Y3LuS4Te2 (C2)

This crystal was modelled from Lu2S2Te (Immm; itself a constructed crystal) by replacing 75% of the Lu by Y in an ordered pattern.

The geometry is from r2SCAN (VASP, 500 eV cutoff) under symmetry constraints. Single-point runs followed with the hybrid HSE06 (VASP). Values from PBEsol (VASP) follow a separate relaxation.

Computing times, on virtual CPUs of a shared Intel Xeon server
Method | k-points | One run
r2SCAN (VASP) | 4×4×4 | 3.9 min on 4 CPUs
PBEsol (VASP) | 4×4×4 | 2.9 min on 2 CPUs
HLE17 (VASP) | 4×4×4 | 36 min on 2 CPUs
B3LYP (VASP) | 3×2×3 | 7.4 min on 12 CPUs
HSE06 (VASP) | 3×2×3 | 8.9 min on 12 CPUs
One run is the wall time to compute the 10-atom cell from scratch, at fixed geometry with those k-points, plus any analysis of its bands, orbitals and charges, which differs between methods.

Spin-orbit coupling is left out of the properties listed below, though the crystal holds Te. The formation energy's elemental references include the S8 molecule.

data_Y3LuS4Te2
_symmetry_space_group_name_H-M 'C2'
_symmetry_Int_Tables_number 5
_cell_length_a 6.768
_cell_length_b 13.394
_cell_length_c 6.766
_cell_angle_alpha 90
_cell_angle_beta 103.97
_cell_angle_gamma 90
loop_
_atom_site_label
_atom_site_fract_x
_atom_site_fract_y
_atom_site_fract_z
S1 0.2473 0.2984 0.2513
S2 0.2468 0.2039 0.7471
Te1 0.2444 0.4985 0.7496
Y1 0 0.6672 0.5
Y2 0 0.1656 0
Y3 0 0.8339 0
Lu1 0 0.3316 0.5

Property | r2SCAN | HSE06 | PBEsol
Band gap (eV) | 2.18 | 2.57 | 1.59
Formation energy (eV/atom) | −2.163 | n/a | −1.866
Volume per atom (Å³) | 29.76 | n/a | 28.66
Bulk modulus (GPa) | 51 | n/a | 50
Harmonic-mean electron mass (m_e) | 0.405 | n/a | n/a
Harmonic-mean hole mass (m_e) | 0.38 | n/a | n/a

In r2SCAN the gap is indirect; the valence edge is mainly Te p and S p; the conduction edge is mainly Y d. HLE17 in the program VASP disagrees on the harmonic-mean hole mass, giving 2.20 m_e.

At 0 K, PBEsol finds no imaginary vibration at the zone centre.